Relaxed structures: P3121 GeO2(10-10) on Cmc21 Zn2PN3(100)

1 cell of GeO2(10-10) on 1 of Zn2PN3(100), with [1-210] along [001]; the film is strained by −0.1% and −3.8% in the plane and +2.3% along its normal. The learned potential PET-MAD placed the film on the substrate, for up to three pairs of terminations. DFT then relaxed up to 6 Å on each side of the interface, with the rest of the substrate held and the rest of the film rigid, and the same atoms of each slab alone.

The interface (15 Ge, 24 N, 30 O, 8 P and 16 Zn atoms), relaxed in r2SCAN+rVV10:
93
Lattice="4.9199 0 0 0 5.4378 0 0 0 53.76" pbc="T T F"
N 1.987 1.644 6.885
N 4.447 3.795 6.886
Zn 0.092 1.952 6.972
Zn 2.554 3.486 6.974
P 2.394 0.882 8.236
P 4.854 4.558 8.236
N 4.109 0.652 8.255
N 1.65 4.788 8.256
N 1.997 1.648 9.614
N 4.457 3.79 9.613
Zn 0.005 1.855 9.837
Zn 2.465 3.583 9.837
Zn 2.457 0.866 11.386
Zn 4.915 4.571 11.387
N 4.45 1.066 11.591
N 1.99 4.371 11.591
P 4.857 1.851 12.935
N 1.639 2.075 12.935
N 4.099 3.363 12.935
P 2.397 3.587 12.935
N 4.45 1.066 14.278
N 1.99 4.371 14.278
Zn 2.459 0.866 14.468
Zn 4.919 4.572 14.468
Zn 4.919 1.853 16.055
Zn 2.459 3.584 16.055
N 1.99 1.653 16.245
N 4.45 3.785 16.245
N 4.099 0.644 17.589
P 2.397 0.868 17.589
P 4.857 4.57 17.589
N 1.639 4.794 17.589
N 1.979 1.653 18.935
N 4.458 3.78 18.936
Zn 2.47 3.572 19.063
Zn 4.911 1.847 19.175
Zn 2.434 0.909 20.737
Zn 0.008 4.615 20.695
N 2.009 4.407 20.756
N 4.415 1.085 21.041
N 1.632 2.174 22.207
N 4.056 3.448 22.247
P 2.333 3.699 22.171
P 4.898 1.982 22.285
N 1.797 4.58 23.363
N 4.566 1.272 23.77
Zn 4.871 4.537 23.791
Zn 2.646 0.763 23.871
O 1.997 2.241 25.207
O 3.612 4.715 25.257
Ge 0.38 1.522 25.453
Ge 3.013 3.395 26.153
O 0.872 0.046 26.268
O 4.407 2.425 26.613
O 2.352 3.805 27.715
Ge 1.38 5.242 27.917
O 2.303 1.219 28.297
O 0.186 4.882 29.138
O 4.549 2.173 29.693
Ge 2.87 1.771 29.842
Ge 0.401 3.6 30.327
O 2.066 3.151 30.543
O 2.623 0.434 30.935
O 4.698 4.059 31.882
Ge 3.648 5.404 32.26
O 4.694 1.315 32.636
O 2.625 4.933 33.586
O 2.066 2.215 33.98
Ge 0.399 1.767 34.193
Ge 2.861 3.6 34.691
O 4.526 3.151 34.907
O 0.163 0.434 35.298
O 2.238 4.059 36.246
Ge 1.188 5.404 36.624
O 2.234 1.315 37
O 0.165 4.933 37.95
O 4.526 2.215 38.344
Ge 2.859 1.767 38.557
Ge 0.401 3.6 39.054
O 2.066 3.151 39.271
O 2.623 0.434 39.662
O 4.699 4.061 40.611
Ge 3.632 5.387 40.991
O 4.619 1.327 41.429
O 2.563 4.896 42.273
O 1.981 2.176 42.939
Ge 0.291 1.758 43.003
Ge 2.77 3.643 43.464
O 4.423 3.152 43.692
O 0.113 0.367 44.05
O 2.213 4.196 45.023
Ge 1.1 0.017 45.463
O 0.986 0.79 46.878

The strained slab of P3121 GeO2(10-10) alone (15 Ge and 30 O atoms), relaxed in r2SCAN+rVV10:
45
Lattice="4.9199 0 0 0 5.4378 0 0 0 35.84" pbc="T T F"
O 1.746 2.677 7.009
O 4.316 3.725 7.889
Ge 2.625 3.939 7.88
O 1.978 0.075 7.983
Ge 0.546 2.465 8.302
O 4.755 1.059 8.946
O 1.619 3.519 9.418
Ge 1.081 5.404 9.692
O 2.278 1.092 10.296
O 0.12 4.873 11.096
O 4.499 2.188 11.605
Ge 2.83 1.734 11.797
Ge 0.379 3.586 12.28
O 2.045 3.137 12.496
O 2.601 0.42 12.888
O 4.676 4.045 13.835
Ge 3.627 5.39 14.213
O 4.672 1.301 14.589
O 2.603 4.919 15.539
O 2.044 2.201 15.933
Ge 0.378 1.753 16.146
Ge 2.839 3.586 16.644
O 4.505 3.137 16.86
O 0.141 0.42 17.252
O 2.216 4.045 18.199
Ge 1.167 5.39 18.577
O 2.212 1.301 18.953
O 0.143 4.919 19.903
O 4.504 2.201 20.297
Ge 2.838 1.753 20.51
Ge 0.379 3.586 21.008
O 2.045 3.137 21.224
O 2.601 0.42 21.615
O 4.677 4.047 22.564
Ge 3.61 5.373 22.944
O 4.597 1.312 23.382
O 2.542 4.882 24.226
O 1.959 2.162 24.892
Ge 0.269 1.744 24.956
Ge 2.748 3.629 25.417
O 4.402 3.138 25.645
O 0.092 0.353 26.003
O 2.192 4.182 26.976
Ge 1.078 0.003 27.416
O 0.964 0.775 28.831

The interface (15 Ge, 24 N, 30 O, 8 P and 16 Zn atoms), relaxed in r2SCAN+rVV10:
93
Lattice="4.9199 0 0 0 5.4378 0 0 0 51.84" pbc="T T F"
N 1.987 1.644 6.681
N 4.447 3.795 6.682
Zn 0.092 1.952 6.767
Zn 2.554 3.486 6.77
P 2.394 0.882 8.031
P 4.854 4.558 8.032
N 4.109 0.652 8.05
N 1.65 4.788 8.052
N 1.997 1.648 9.409
N 4.457 3.79 9.409
Zn 0.005 1.855 9.633
Zn 2.465 3.583 9.632
Zn 2.457 0.866 11.182
Zn 4.915 4.571 11.182
N 4.45 1.066 11.386
N 1.99 4.371 11.386
P 4.857 1.851 12.73
N 1.639 2.075 12.73
N 4.099 3.363 12.73
P 2.397 3.587 12.73
N 4.45 1.066 14.074
N 1.99 4.371 14.074
Zn 2.459 0.866 14.264
Zn 4.919 4.572 14.264
Zn 4.919 1.853 15.85
Zn 2.459 3.584 15.85
N 1.99 1.653 16.041
N 4.45 3.785 16.041
N 4.099 0.644 17.384
P 2.397 0.868 17.384
P 4.857 4.57 17.384
N 1.639 4.794 17.384
N 1.984 1.645 18.737
N 4.451 3.781 18.728
Zn 4.914 1.851 18.942
Zn 2.463 3.572 18.886
Zn 2.434 0.876 20.54
Zn 0.014 4.604 20.479
N 1.998 4.366 20.615
N 4.425 1.088 20.764
P 4.858 1.958 22.043
N 4.12 3.454 22.027
P 2.395 3.663 22.02
N 1.628 2.115 22.074
N 2.025 4.464 23.305
N 4.359 1.239 23.463
Zn 0.092 4.683 23.533
Zn 2.403 0.87 23.699
Ge 4.908 1.859 25.157
O 0.247 3.629 25.283
O 1.311 0.8 25.353
O 3.558 1.666 26.222
O 2.766 4.442 26.746
Ge 1.053 4.199 26.788
Ge 3.507 0.424 27.449
O 0.864 2.699 27.721
O 0.221 5.356 27.787
O 2.836 0.999 28.93
Ge 1.747 2.346 29.178
O 2.744 3.73 29.555
O 0.685 1.925 30.494
O 0.126 4.645 30.888
Ge 3.379 4.197 31.102
Ge 0.921 0.592 31.599
O 2.586 0.143 31.815
O 3.143 2.864 32.206
O 0.298 1.052 33.154
Ge 4.168 2.396 33.532
O 0.294 3.745 33.908
O 3.145 1.925 34.858
O 2.586 4.645 35.252
Ge 0.919 4.197 35.465
Ge 3.381 0.592 35.962
O 0.126 0.143 36.179
O 0.682 2.864 36.57
O 2.758 1.052 37.518
Ge 1.708 2.396 37.896
O 2.754 3.745 38.272
O 0.685 1.925 39.222
O 0.126 4.645 39.616
Ge 3.379 4.197 39.829
Ge 0.913 0.611 40.311
O 2.578 0.153 40.509
O 3.128 2.904 41.008
O 0.36 1.248 41.815
Ge 4.085 2.379 42.415
O 4.603 4.265 42.702
O 2.834 1.292 43.165
Ge 3.534 5.319 43.813
O 0.067 2.268 44.12
Ge 0.693 3.845 44.245
O 2.382 4.069 44.248
O 4.734 5.111 45.112

The strained slab of P3121 GeO2(10-10) alone (15 Ge and 30 O atoms), relaxed in r2SCAN+rVV10:
45
Lattice="4.9199 0 0 0 5.4378 0 0 0 33.6" pbc="T T F"
O 1.048 0.925 6.894
O 0.436 3.646 6.859
Ge 0.274 2.199 7.793
Ge 1.143 4.894 7.829
O 3.553 1.755 8.157
O 2.77 4.536 8.3
Ge 3.562 0.342 9.224
O 0.971 2.613 9.357
O 0.298 5.26 9.357
O 2.864 0.849 10.72
Ge 1.788 2.239 10.829
O 2.784 3.626 11.182
O 0.689 1.851 12.133
O 0.13 4.571 12.526
Ge 3.384 4.123 12.74
Ge 0.925 0.518 13.237
O 2.591 0.069 13.453
O 3.147 2.79 13.845
O 0.302 0.978 14.792
Ge 4.173 2.322 15.171
O 0.298 3.671 15.546
O 3.149 1.851 16.497
O 2.59 4.571 16.89
Ge 0.924 4.123 17.104
Ge 3.385 0.518 17.601
O 0.131 0.069 17.817
O 0.687 2.79 18.209
O 2.762 0.978 19.156
Ge 1.713 2.322 19.534
O 2.758 3.671 19.91
O 0.689 1.851 20.86
O 0.13 4.571 21.254
Ge 3.384 4.123 21.467
Ge 0.917 0.537 21.95
O 2.583 0.079 22.148
O 3.132 2.83 22.646
O 0.364 1.174 23.453
Ge 4.09 2.305 24.053
O 4.607 4.191 24.34
O 2.838 1.218 24.804
Ge 3.538 5.245 25.452
O 0.071 2.194 25.758
Ge 0.697 3.771 25.883
O 2.387 3.995 25.886
O 4.738 5.037 26.75
